Relaxed structures: P63/mmc Be(0001) on I-42m Cu2HgSiTe4(001)

17 cells of Be(0001) on 2 of Cu2HgSiTe4(001), with [5-4-10] along [100]; the film is strained by +2.9% and −3.2% in the plane and +0.1% along its normal. The learned potential PET-MAD placed the film on the substrate, for up to three pairs of terminations. DFT then relaxed up to 6 Å on each side of the interface, with the rest of the substrate held and the rest of the film rigid, and the same atoms of each slab alone.

The interface (Be102Cu16Hg8Si8Te32), relaxed in r2SCAN+rVV10:
166
Lattice="6.1213 0 0 0 12.2426 0 0 0 46.08" pbc="T T F"
Cu 3.059 0.046 6.56
Te 4.968 1.529 6.588
Te 1.196 4.625 6.588
Cu 3.059 6.167 6.56
Te 4.968 7.65 6.588
Te 1.196 10.746 6.588
Hg 3.053 3.045 8.086
Hg 3.053 9.167 8.086
Si 6.12 6.12 8.251
Si 6.12 12.241 8.251
Te 1.426 1.411 9.812
Te 4.687 4.706 9.804
Te 1.426 7.532 9.812
Te 4.687 10.828 9.804
Cu 3.061 0 11.157
Cu 0 3.061 11.157
Cu 3.061 6.121 11.157
Cu 0 9.182 11.157
Te 4.463 1.659 12.508
Te 1.659 4.463 12.508
Te 4.463 7.78 12.508
Te 1.659 10.584 12.508
Hg 0 0 14.105
Si 3.061 3.061 14.105
Hg 0 6.121 14.105
Si 3.061 9.182 14.105
Te 1.659 1.659 15.703
Te 4.463 4.463 15.703
Te 1.659 7.78 15.703
Te 4.463 10.584 15.703
Cu 3.061 0 17.054
Cu 0 3.061 17.054
Cu 3.061 6.121 17.054
Cu 0 9.182 17.054
Te 4.719 1.402 18.404
Te 1.402 4.719 18.404
Te 4.719 7.523 18.404
Te 1.402 10.84 18.404
Si 0 0 20.002
Hg 3.061 3.061 20.002
Si 0 6.121 20.002
Hg 3.061 9.182 20.002
Te 1.402 1.402 21.6
Te 4.719 4.719 21.6
Te 1.402 7.523 21.6
Te 4.719 10.84 21.6
Cu 3.061 0 22.95
Cu 0 3.061 22.95
Cu 3.061 6.121 22.95
Cu 0 9.182 22.95
Te 4.495 1.633 24.269
Te 1.644 4.484 24.288
Te 4.48 7.753 24.293
Te 1.629 10.605 24.272
Si 3.095 3.066 25.824
Si 3.027 9.169 25.83
Hg 0.008 6.121 25.984
Hg 6.114 12.234 25.98
Te 1.809 1.594 27.434
Te 4.314 10.638 27.445
Te 4.432 4.446 27.496
Te 1.686 7.79 27.506
Cu 0.165 3.071 28.721
Cu 5.939 9.143 28.731
Be 3.401 1.212 30.535
Be 1.579 2.66 30.489
Be 3.763 3.373 30.506
Be 1.932 4.824 30.511
Be 0.155 6.259 30.535
Be 2.332 6.959 30.518
Be 4.504 7.716 30.496
Be 4.829 9.862 30.537
Be 0.861 10.565 30.515
Be 3.007 11.315 30.533
Be 1.214 0.471 30.554
Be 5.542 1.932 30.576
Be 5.914 4.118 30.611
Be 4.092 5.568 30.556
Be 0.524 8.405 30.635
Be 2.661 9.148 30.567
Be 5.182 12.029 30.563
Be 2.11 1.471 32.336
Be 4.639 4.359 32.348
Be 3.222 7.945 32.349
Be 3.914 0.037 32.376
Be 6.075 0.76 32.371
Be 4.288 2.194 32.369
Be 0.316 2.912 32.409
Be 2.463 3.637 32.353
Be 0.687 5.072 32.379
Be 2.838 5.786 32.379
Be 5.008 6.526 32.363
Be 1.052 7.231 32.366
Be 5.361 8.677 32.411
Be 1.396 9.401 32.385
Be 3.571 10.123 32.352
Be 5.734 10.838 32.368
Be 1.758 11.547 32.38
Be 1.23 0.505 34.167
Be 3.39 1.226 34.167
Be 5.55 1.943 34.18
Be 1.594 2.663 34.165
Be 3.756 3.389 34.157
Be 5.914 4.107 34.177
Be 1.953 4.823 34.171
Be 4.116 5.548 34.171
Be 0.154 6.266 34.169
Be 2.318 6.985 34.167
Be 4.478 7.706 34.172
Be 0.519 8.421 34.181
Be 2.678 9.144 34.164
Be 4.837 9.87 34.17
Be 0.872 10.584 34.176
Be 3.034 11.309 34.17
Be 5.194 12.028 34.17
Be 3.92 0.035 35.971
Be 6.08 0.755 35.971
Be 2.119 1.476 35.971
Be 4.28 2.196 35.971
Be 0.319 2.916 35.971
Be 2.479 3.636 35.971
Be 4.64 4.356 35.971
Be 0.679 5.076 35.971
Be 2.84 5.797 35.971
Be 5 6.517 35.971
Be 1.039 7.237 35.971
Be 3.2 7.957 35.971
Be 5.36 8.677 35.971
Be 1.399 9.397 35.971
Be 3.56 10.117 35.971
Be 5.72 10.838 35.971
Be 1.759 11.558 35.971
Be 1.228 0.509 37.756
Be 3.389 1.229 37.756
Be 5.549 1.949 37.756
Be 1.589 2.669 37.756
Be 3.749 3.389 37.756
Be 5.909 4.109 37.756
Be 1.949 4.83 37.756
Be 4.109 5.55 37.756
Be 0.148 6.27 37.756
Be 2.309 6.99 37.756
Be 4.469 7.71 37.756
Be 0.508 8.43 37.756
Be 2.669 9.15 37.756
Be 4.829 9.871 37.756
Be 0.868 10.591 37.756
Be 3.029 11.311 37.756
Be 5.189 12.031 37.756
Be 3.913 0.04 39.583
Be 6.073 0.76 39.583
Be 2.112 1.48 39.583
Be 4.273 2.2 39.583
Be 0.312 2.92 39.583
Be 2.472 3.641 39.583
Be 4.633 4.361 39.583
Be 0.672 5.081 39.583
Be 2.832 5.801 39.583
Be 4.993 6.521 39.583
Be 1.032 7.241 39.583
Be 3.192 7.962 39.583
Be 5.353 8.682 39.583
Be 1.392 9.402 39.583
Be 3.553 10.122 39.583
Be 5.713 10.842 39.583
Be 1.752 11.562 39.583

The strained slab of P63/mmc Be(0001) alone (Be102), relaxed in r2SCAN+rVV10:
102
Lattice="6.1213 0 0 0 12.2426 0 0 0 22.4" pbc="T T F"
Be 1.227 0.491 6.672
Be 3.388 1.211 6.672
Be 5.548 1.931 6.672
Be 1.587 2.651 6.672
Be 3.748 3.371 6.672
Be 5.908 4.091 6.672
Be 1.947 4.811 6.672
Be 4.108 5.532 6.672
Be 0.147 6.252 6.672
Be 2.307 6.972 6.672
Be 4.468 7.692 6.672
Be 0.507 8.412 6.672
Be 2.667 9.132 6.672
Be 4.828 9.852 6.672
Be 0.867 10.573 6.672
Be 3.027 11.293 6.672
Be 5.188 12.013 6.672
Be 3.922 0.026 8.501
Be 6.083 0.746 8.501
Be 2.122 1.466 8.501
Be 4.283 2.186 8.501
Be 0.322 2.906 8.501
Be 2.482 3.626 8.501
Be 4.643 4.347 8.501
Be 0.682 5.067 8.501
Be 2.842 5.787 8.501
Be 5.003 6.507 8.501
Be 1.042 7.227 8.501
Be 3.203 7.947 8.501
Be 5.363 8.667 8.501
Be 1.402 9.388 8.501
Be 3.562 10.108 8.501
Be 5.723 10.828 8.501
Be 1.762 11.548 8.501
Be 1.232 0.495 10.297
Be 3.393 1.216 10.297
Be 5.553 1.936 10.297
Be 1.593 2.656 10.297
Be 3.753 3.376 10.297
Be 5.913 4.096 10.297
Be 1.953 4.816 10.297
Be 4.113 5.537 10.297
Be 0.152 6.257 10.297
Be 2.313 6.977 10.297
Be 4.473 7.697 10.297
Be 0.512 8.417 10.297
Be 2.673 9.137 10.297
Be 4.833 9.857 10.297
Be 0.872 10.578 10.297
Be 3.033 11.298 10.297
Be 5.193 12.018 10.297
Be 3.918 0.025 12.09
Be 6.079 0.745 12.09
Be 2.118 1.465 12.09
Be 4.278 2.185 12.09
Be 0.318 2.905 12.09
Be 2.478 3.625 12.09
Be 4.638 4.346 12.09
Be 0.678 5.066 12.09
Be 2.838 5.786 12.09
Be 4.998 6.506 12.09
Be 1.038 7.226 12.09
Be 3.198 7.946 12.09
Be 5.359 8.666 12.09
Be 1.398 9.387 12.09
Be 3.558 10.107 12.09
Be 5.719 10.827 12.09
Be 1.758 11.547 12.09
Be 1.227 0.498 13.875
Be 3.387 1.218 13.875
Be 5.548 1.938 13.875
Be 1.587 2.658 13.875
Be 3.748 3.379 13.875
Be 5.908 4.099 13.875
Be 1.947 4.819 13.875
Be 4.108 5.539 13.875
Be 0.147 6.259 13.875
Be 2.307 6.979 13.875
Be 4.468 7.699 13.875
Be 0.507 8.42 13.875
Be 2.667 9.14 13.875
Be 4.828 9.86 13.875
Be 0.867 10.58 13.875
Be 3.027 11.3 13.875
Be 5.188 12.02 13.875
Be 3.911 0.029 15.701
Be 6.072 0.749 15.701
Be 2.111 1.469 15.701
Be 4.271 2.19 15.701
Be 0.31 2.91 15.701
Be 2.471 3.63 15.701
Be 4.631 4.35 15.701
Be 0.67 5.07 15.701
Be 2.831 5.79 15.701
Be 4.991 6.51 15.701
Be 1.03 7.231 15.701
Be 3.191 7.951 15.701
Be 5.351 8.671 15.701
Be 1.391 9.391 15.701
Be 3.551 10.111 15.701
Be 5.711 10.831 15.701
Be 1.751 11.551 15.701
